Relaxed structures from a DFT study of SiF4 adsorbed on α-quartz SiO2(0001) with 9.7 geminal silanols per nm²

They can include metastable forms and reference structures, such as a clean host or a free molecule. Learned potentials proposed many of the starting structures, and made any amorphous part.

A slab (F4H28O84Si36), relaxed in r2SCAN+rVV10 with the first 56 atoms held:
152
Lattice="12.8783 0 0 -6.4392 11.153 0 0 0 26" pbc="T T F"
O 4.898 0.035 5
H 0.004 0.703 5.009
O 0.299 1.628 5
H 8.283 2.296 5.009
O 8.578 3.221 5
H 3.683 3.89 5.009
O 3.978 4.815 5
H -0.916 5.483 5.009
O -0.621 6.408 5
H 7.363 7.076 5.009
O 7.658 8.001 5
H 2.764 8.669 5.009
O 3.058 9.595 5
H -1.836 10.263 5.009
H 6.634 0.006 5.192
H 2.035 1.599 5.192
H 10.314 3.192 5.192
H 5.714 4.786 5.192
H 1.115 6.379 5.192
H -3.485 7.972 5.192
H 4.794 9.565 5.192
O 7.541 0.274 5.441
O 2.942 1.867 5.441
O -1.658 3.46 5.441
O 6.621 5.053 5.441
O 2.022 6.647 5.441
O -2.578 8.24 5.441
O 5.701 9.833 5.441
Si 4.106 0.968 6.098
Si -0.493 2.562 6.098
Si 7.786 4.155 6.098
Si 3.187 5.748 6.098
Si -1.413 7.341 6.098
Si 6.866 8.935 6.098
Si 2.267 10.528 6.098
O 9.677 0.513 6.697
O 5.077 2.107 6.697
O 0.478 3.7 6.697
O 8.757 5.293 6.697
O 4.157 6.887 6.697
O -0.442 8.48 6.697
O -5.042 10.073 6.697
O -0.869 1.538 7.291
O 7.41 3.131 7.291
O 2.81 4.724 7.291
O -1.789 6.317 7.291
O 6.49 7.911 7.291
O 1.891 9.504 7.291
O -2.709 11.097 7.291
Si 10.744 0.739 7.89
Si 6.144 2.333 7.89
Si 1.545 3.926 7.89
Si -3.054 5.519 7.89
Si 5.224 7.113 7.89
Si 0.625 8.706 7.89
Si -3.974 10.299 7.89
O 6.624 0.914 8.481
O 2.017 2.505 8.482
O 10.295 4.099 8.487
O 5.696 5.693 8.486
O 1.097 7.285 8.484
O -3.502 8.879 8.486
O 4.777 10.473 8.486
O 10.065 1.574 9.095
O 5.466 3.167 9.096
O 0.866 4.761 9.096
O 9.146 6.354 9.095
O 4.543 7.947 9.094
O -0.051 9.542 9.096
O -4.652 11.134 9.096
Si 1.748 1.476 9.698
Si 10.024 3.067 9.7
Si 5.427 4.661 9.7
Si 0.827 6.255 9.699
Si -3.772 7.848 9.7
Si 4.504 9.441 9.699
Si -0.087 11.038 9.696
O 4.897 0.099 10.363
O 0.296 1.685 10.375
O 8.572 3.274 10.377
O 3.975 4.869 10.376
O -0.624 6.466 10.377
O 7.654 8.056 10.375
O 3.052 9.649 10.375
O 7.491 0.122 10.819
O 2.892 1.717 10.814
O -1.712 3.303 10.82
O 6.569 4.897 10.819
O 1.971 6.493 10.817
O -2.631 8.085 10.82
O 5.645 9.674 10.82
Si 4.189 1.033 11.477
Si -0.412 2.626 11.484
Si 7.865 4.215 11.488
Si 3.268 5.812 11.484
Si -1.332 7.405 11.488
Si 6.943 8.993 11.485
Si 2.348 10.591 11.487
O 9.863 0.528 11.991
O 5.255 2.124 11.995
O 0.654 3.725 11.987
O 8.935 5.309 11.992
O 4.338 6.906 11.989
O -0.267 8.503 11.995
O -4.872 10.094 11.992
O 3.739 0.187 12.775
O -0.855 1.795 12.798
O 7.415 3.387 12.801
O 2.817 4.985 12.798
O -1.781 6.572 12.798
O 6.499 8.163 12.799
O 1.897 9.763 12.799
Si 10.775 0.887 13.284
Si 6.167 2.479 13.29
Si 1.567 4.079 13.28
Si -3.029 5.666 13.284
Si 5.247 7.26 13.285
Si 0.648 8.857 13.288
Si -3.939 10.433 13.272
O 6.912 1.231 13.998
O 2.312 2.822 13.979
O -2.288 4.415 13.994
O 5.984 6.009 13.997
O 1.394 7.605 13.991
O -3.196 9.183 13.977
O 5.081 10.791 13.995
H 6.493 0.374 14.211
H 1.886 1.97 14.184
H 10.181 3.548 14.186
H 5.574 5.141 14.187
H 0.982 6.74 14.188
H -3.61 8.321 14.186
H 4.67 9.925 14.188
O 1.58 0.16 14.31
H 8.895 1.584 14.286
O 9.849 1.781 14.293
H 4.291 3.172 14.292
O 5.243 3.379 14.297
H -0.308 4.772 14.292
O 0.645 4.969 14.296
H 7.974 6.368 14.293
O 8.928 6.563 14.295
H 3.371 7.966 14.285
O 4.325 8.161 14.291
H -1.226 9.568 14.289
O -0.27 9.748 14.306
H -5.816 11.125 14.291
F 4.027 0.589 15.698
F 1.955 1.575 16.847
Si 3.049 0.466 16.918
F -4.034 10.201 16.96
F 3.883 0.674 18.221

A slab (F4H28O84Si36), relaxed in r2SCAN+rVV10 with the first 56 atoms held:
152
Lattice="12.8783 0 0 -6.4392 11.153 0 0 0 26" pbc="T T F"
O 4.898 0.035 5
H 0.004 0.703 5.009
O 0.299 1.628 5
H 8.283 2.296 5.009
O 8.578 3.221 5
H 3.683 3.89 5.009
O 3.978 4.815 5
H -0.916 5.483 5.009
O -0.621 6.408 5
H 7.363 7.076 5.009
O 7.658 8.001 5
H 2.764 8.669 5.009
O 3.058 9.595 5
H -1.836 10.263 5.009
H 6.634 0.006 5.192
H 2.035 1.599 5.192
H 10.314 3.192 5.192
H 5.714 4.786 5.192
H 1.115 6.379 5.192
H -3.485 7.972 5.192
H 4.794 9.565 5.192
O 7.541 0.274 5.441
O 2.942 1.867 5.441
O -1.658 3.46 5.441
O 6.621 5.053 5.441
O 2.022 6.647 5.441
O -2.578 8.24 5.441
O 5.701 9.833 5.441
Si 4.106 0.968 6.098
Si -0.493 2.562 6.098
Si 7.786 4.155 6.098
Si 3.187 5.748 6.098
Si -1.413 7.341 6.098
Si 6.866 8.935 6.098
Si 2.267 10.528 6.098
O 9.677 0.513 6.697
O 5.077 2.107 6.697
O 0.478 3.7 6.697
O 8.757 5.293 6.697
O 4.157 6.887 6.697
O -0.442 8.48 6.697
O -5.042 10.073 6.697
O -0.869 1.538 7.291
O 7.41 3.131 7.291
O 2.81 4.724 7.291
O -1.789 6.317 7.291
O 6.49 7.911 7.291
O 1.891 9.504 7.291
O -2.709 11.097 7.291
Si 10.744 0.739 7.89
Si 6.144 2.333 7.89
Si 1.545 3.926 7.89
Si -3.054 5.519 7.89
Si 5.224 7.113 7.89
Si 0.625 8.706 7.89
Si -3.974 10.299 7.89
O 6.623 0.914 8.481
O 2.017 2.505 8.482
O 10.295 4.099 8.486
O 5.697 5.693 8.486
O 1.097 7.285 8.483
O -3.501 8.879 8.485
O 4.777 10.472 8.486
O 10.064 1.574 9.095
O 5.465 3.167 9.096
O 0.866 4.761 9.095
O 9.146 6.354 9.095
O 4.543 7.947 9.094
O -0.051 9.542 9.096
O -4.653 11.134 9.095
Si 1.747 1.476 9.697
Si 10.023 3.067 9.699
Si 5.426 4.661 9.699
Si 0.827 6.256 9.698
Si -3.773 7.848 9.699
Si 4.503 9.44 9.699
Si -0.088 11.038 9.696
O 4.897 0.099 10.363
O 0.295 1.686 10.373
O 8.571 3.274 10.376
O 3.974 4.87 10.374
O -0.625 6.467 10.375
O 7.653 8.056 10.373
O 3.051 9.648 10.375
O 7.492 0.123 10.818
O 2.89 1.717 10.814
O -1.713 3.303 10.819
O 6.568 4.897 10.82
O 1.97 6.494 10.816
O -2.632 8.085 10.82
O 5.644 9.674 10.82
Si 4.189 1.033 11.477
Si -0.412 2.627 11.482
Si 7.865 4.215 11.487
Si 3.268 5.813 11.483
Si -1.333 7.406 11.486
Si 6.943 8.993 11.484
Si 2.348 10.591 11.486
O 9.864 0.527 11.99
O 5.255 2.125 11.994
O 0.654 3.727 11.983
O 8.935 5.309 11.991
O 4.338 6.907 11.987
O -0.267 8.503 11.993
O -4.872 10.094 11.989
O 3.738 0.188 12.776
O -0.854 1.796 12.797
O 7.415 3.386 12.8
O 2.817 4.986 12.797
O -1.78 6.571 12.796
O 6.5 8.163 12.797
O 1.896 9.765 12.799
Si 10.777 0.886 13.282
Si 6.167 2.479 13.288
Si 1.567 4.08 13.277
Si -3.029 5.665 13.283
Si 5.248 7.26 13.283
Si 0.647 8.858 13.286
Si -3.94 10.432 13.27
O 6.911 1.23 13.996
O 2.311 2.822 13.973
O -2.286 4.413 13.99
O 5.984 6.008 13.995
O 1.393 7.606 13.99
O -3.196 9.18 13.973
O 5.086 10.791 13.991
H 6.491 0.373 14.209
H 1.885 1.969 14.177
H 10.183 3.547 14.184
H 5.574 5.141 14.184
H 0.982 6.741 14.186
H -3.61 8.318 14.182
H 4.675 9.924 14.183
O 1.578 0.158 14.308
H 8.897 1.584 14.285
O 9.851 1.78 14.292
H 4.29 3.171 14.29
O 5.242 3.377 14.296
H -0.308 4.772 14.29
O 0.646 4.97 14.293
H 7.975 6.367 14.291
O 8.928 6.561 14.294
H 3.372 7.97 14.283
O 4.326 8.163 14.288
H -1.231 9.568 14.285
O -0.274 9.749 14.302
H -5.818 11.123 14.288
F 4.012 0.577 15.727
F 1.92 1.556 16.846
Si 3.012 0.445 16.927
F -4.072 10.18 16.948
F 3.823 0.643 18.246

A slab (F4H28O84Si36), relaxed in r2SCAN+rVV10 with the first 56 atoms held:
152
Lattice="12.8783 0 0 -6.4392 11.153 0 0 0 26" pbc="T T F"
O 4.898 0.035 5
H 0.004 0.703 5.009
O 0.299 1.628 5
H 8.283 2.296 5.009
O 8.578 3.221 5
H 3.683 3.89 5.009
O 3.978 4.815 5
H -0.916 5.483 5.009
O -0.621 6.408 5
H 7.363 7.076 5.009
O 7.658 8.001 5
H 2.764 8.669 5.009
O 3.058 9.595 5
H -1.836 10.263 5.009
H 6.634 0.006 5.192
H 2.035 1.599 5.192
H 10.314 3.192 5.192
H 5.714 4.786 5.192
H 1.115 6.379 5.192
H -3.485 7.972 5.192
H 4.794 9.565 5.192
O 7.541 0.274 5.441
O 2.942 1.867 5.441
O -1.658 3.46 5.441
O 6.621 5.053 5.441
O 2.022 6.647 5.441
O -2.578 8.24 5.441
O 5.701 9.833 5.441
Si 4.106 0.968 6.098
Si -0.493 2.562 6.098
Si 7.786 4.155 6.098
Si 3.187 5.748 6.098
Si -1.413 7.341 6.098
Si 6.866 8.935 6.098
Si 2.267 10.528 6.098
O 9.677 0.513 6.697
O 5.077 2.107 6.697
O 0.478 3.7 6.697
O 8.757 5.293 6.697
O 4.157 6.887 6.697
O -0.442 8.48 6.697
O -5.042 10.073 6.697
O -0.869 1.538 7.291
O 7.41 3.131 7.291
O 2.81 4.724 7.291
O -1.789 6.317 7.291
O 6.49 7.911 7.291
O 1.891 9.504 7.291
O -2.709 11.097 7.291
Si 10.744 0.739 7.89
Si 6.144 2.333 7.89
Si 1.545 3.926 7.89
Si -3.054 5.519 7.89
Si 5.224 7.113 7.89
Si 0.625 8.706 7.89
Si -3.974 10.299 7.89
O 6.616 0.912 8.482
O 2.017 2.506 8.484
O 10.296 4.099 8.486
O 5.698 5.694 8.488
O 1.102 7.287 8.483
O -3.503 8.878 8.482
O 4.775 10.473 8.488
O 10.066 1.575 9.095
O 5.467 3.168 9.096
O 0.868 4.761 9.095
O 9.144 6.353 9.095
O 4.544 7.948 9.095
O -0.053 9.54 9.096
O -4.653 11.134 9.095
Si 1.747 1.475 9.699
Si 10.027 3.068 9.701
Si 5.429 4.662 9.702
Si 0.83 6.256 9.696
Si -3.775 7.848 9.697
Si 4.505 9.441 9.702
Si -0.091 11.035 9.697
O 4.896 0.091 10.374
O 0.297 1.686 10.378
O 8.576 3.276 10.38
O 3.976 4.87 10.376
O -0.625 6.467 10.363
O 7.652 8.056 10.373
O 3.055 9.648 10.383
O 7.492 0.123 10.814
O 2.89 1.712 10.817
O -1.708 3.306 10.819
O 6.571 4.895 10.823
O 1.969 6.49 10.819
O -2.631 8.088 10.814
O 5.65 9.678 10.819
Si 4.189 1.033 11.482
Si -0.411 2.627 11.488
Si 7.868 4.214 11.492
Si 3.268 5.811 11.486
Si -1.332 7.404 11.474
Si 6.948 8.997 11.484
Si 2.346 10.594 11.488
O 9.857 0.533 11.994
O 5.256 2.129 11.987
O 0.655 3.724 11.995
O 8.934 5.308 12.002
O 4.337 6.907 11.989
O -0.264 8.503 11.977
O -4.859 10.092 11.986
O 3.742 0.203 12.795
O -0.859 1.795 12.799
O 7.418 3.379 12.801
O 2.822 4.979 12.798
O -1.775 6.568 12.782
O 6.5 8.168 12.798
O 1.885 9.772 12.802
Si 10.772 0.888 13.286
Si 6.164 2.479 13.284
Si 1.571 4.076 13.287
Si -3.021 5.671 13.287
Si 5.25 7.263 13.283
Si 0.649 8.842 13.273
Si -3.944 10.445 13.279
O 6.9 1.222 13.992
O 2.312 2.822 13.992
O -2.283 4.422 14.002
O 5.99 6.012 13.992
O 1.412 7.593 13.961
O -3.189 9.192 13.972
O 5.074 10.79 13.994
H 6.48 0.368 14.205
H 1.902 1.956 14.187
H 10.186 3.555 14.192
H 5.58 5.145 14.185
H 0.995 6.733 14.172
H -3.591 8.322 14.17
H -1.259 9.547 14.207
H 4.665 9.923 14.186
O 1.572 0.179 14.296
H 8.898 1.588 14.295
O 9.85 1.786 14.297
H 4.288 3.181 14.288
O 5.242 3.376 14.294
H -0.298 4.8 14.305
O 0.66 4.976 14.304
H 7.982 6.386 14.28
O 8.937 6.577 14.294
H 3.374 7.963 14.287
O 4.327 8.161 14.291
O -0.298 9.691 14.31
H -5.821 11.137 14.29
F -1.09 7.17 15.674
Si -0.804 8.064 16.929
F -1.714 9.329 16.898
F 0.701 8.466 16.97
F -1.139 7.232 18.206

A slab (F4H28O84Si36), relaxed in r2SCAN+rVV10 with the first 56 atoms held:
152
Lattice="12.8783 0 0 -6.4392 11.153 0 0 0 26" pbc="T T F"
O 4.898 0.035 5
H 0.004 0.703 5.009
O 0.299 1.628 5
H 8.283 2.296 5.009
O 8.578 3.221 5
H 3.683 3.89 5.009
O 3.978 4.815 5
H -0.916 5.483 5.009
O -0.621 6.408 5
H 7.363 7.076 5.009
O 7.658 8.001 5
H 2.764 8.669 5.009
O 3.058 9.595 5
H -1.836 10.263 5.009
H 6.634 0.006 5.192
H 2.035 1.599 5.192
H 10.314 3.192 5.192
H 5.714 4.786 5.192
H 1.115 6.379 5.192
H -3.485 7.972 5.192
H 4.794 9.565 5.192
O 7.541 0.274 5.441
O 2.942 1.867 5.441
O -1.658 3.46 5.441
O 6.621 5.053 5.441
O 2.022 6.647 5.441
O -2.578 8.24 5.441
O 5.701 9.833 5.441
Si 4.106 0.968 6.098
Si -0.493 2.562 6.098
Si 7.786 4.155 6.098
Si 3.187 5.748 6.098
Si -1.413 7.341 6.098
Si 6.866 8.935 6.098
Si 2.267 10.528 6.098
O 9.677 0.513 6.697
O 5.077 2.107 6.697
O 0.478 3.7 6.697
O 8.757 5.293 6.697
O 4.157 6.887 6.697
O -0.442 8.48 6.697
O -5.042 10.073 6.697
O -0.869 1.538 7.291
O 7.41 3.131 7.291
O 2.81 4.724 7.291
O -1.789 6.317 7.291
O 6.49 7.911 7.291
O 1.891 9.504 7.291
O -2.709 11.097 7.291
Si 10.744 0.739 7.89
Si 6.144 2.333 7.89
Si 1.545 3.926 7.89
Si -3.054 5.519 7.89
Si 5.224 7.113 7.89
Si 0.625 8.706 7.89
Si -3.974 10.299 7.89
O 6.616 0.913 8.485
O 2.017 2.507 8.488
O 10.294 4.098 8.484
O 5.696 5.693 8.485
O 1.096 7.286 8.485
O -3.502 8.879 8.486
O 4.78 10.471 8.48
O 10.067 1.573 9.097
O 5.466 3.168 9.096
O 0.866 4.761 9.095
O 9.148 6.354 9.096
O 4.544 7.947 9.094
O -0.052 9.541 9.096
O -4.652 11.135 9.095
Si 1.749 1.475 9.702
Si 10.028 3.068 9.7
Si 5.428 4.662 9.7
Si 0.828 6.255 9.7
Si -3.771 7.848 9.7
Si 4.506 9.442 9.694
Si -0.092 11.035 9.7
O 4.896 0.089 10.378
O 0.298 1.683 10.382
O 8.577 3.273 10.379
O 3.977 4.87 10.379
O -0.623 6.462 10.379
O 7.654 8.053 10.376
O 3.054 9.656 10.366
O 7.49 0.121 10.819
O 2.892 1.71 10.821
O -1.705 3.309 10.815
O 6.573 4.899 10.816
O 1.973 6.495 10.816
O -2.628 8.087 10.82
O 5.648 9.678 10.814
Si 4.189 1.028 11.489
Si -0.409 2.629 11.487
Si 7.869 4.217 11.486
Si 3.27 5.815 11.486
Si -1.329 7.406 11.486
Si 6.945 8.997 11.481
Si 2.353 10.596 11.479
O 9.86 0.539 11.983
O 5.256 2.121 11.999
O 0.661 3.724 11.992
O 8.94 5.312 11.988
O 4.34 6.911 11.988
O -0.259 8.5 11.991
O -4.864 10.094 11.978
O 3.735 0.192 12.798
O -0.866 1.808 12.802
O 7.415 3.393 12.8
O 2.819 4.992 12.8
O -1.785 6.584 12.802
O 6.498 8.175 12.798
O 1.911 9.761 12.791
Si 10.763 0.899 13.282
Si 6.167 2.488 13.291
Si 1.57 4.085 13.286
Si -3.036 5.679 13.285
Si 5.248 7.269 13.284
Si 0.662 8.858 13.278
Si -3.971 10.464 13.279
O 6.912 1.243 14.007
O 2.309 2.838 14.003
O -2.306 4.434 14.012
O 5.99 6.019 13.993
O 1.398 7.609 13.993
O -3.273 9.21 14.032
O 5.065 10.803 13.995
H -3.666 8.316 14.139
H 6.502 0.376 14.2
H 1.899 1.968 14.184
H 10.166 3.562 14.19
H 5.581 5.151 14.185
H 0.986 6.744 14.189
H 4.658 9.935 14.187
H 0.592 0.02 14.279
O 1.543 0.23 14.266
H 8.881 1.597 14.283
O 9.835 1.796 14.286
H 4.292 3.187 14.302
O 5.244 3.392 14.294
H -0.307 4.79 14.294
O 0.646 4.987 14.291
H 7.957 6.386 14.276
O 8.909 6.592 14.273
H 3.371 7.968 14.287
O 4.324 8.167 14.291
H -1.207 9.575 14.275
O -0.255 9.767 14.284
F -2.408 11.043 16.065
F -2.011 8.558 16.55
F -4.377 9.527 16.748
Si -2.856 9.816 16.927
F -2.591 10.159 18.427
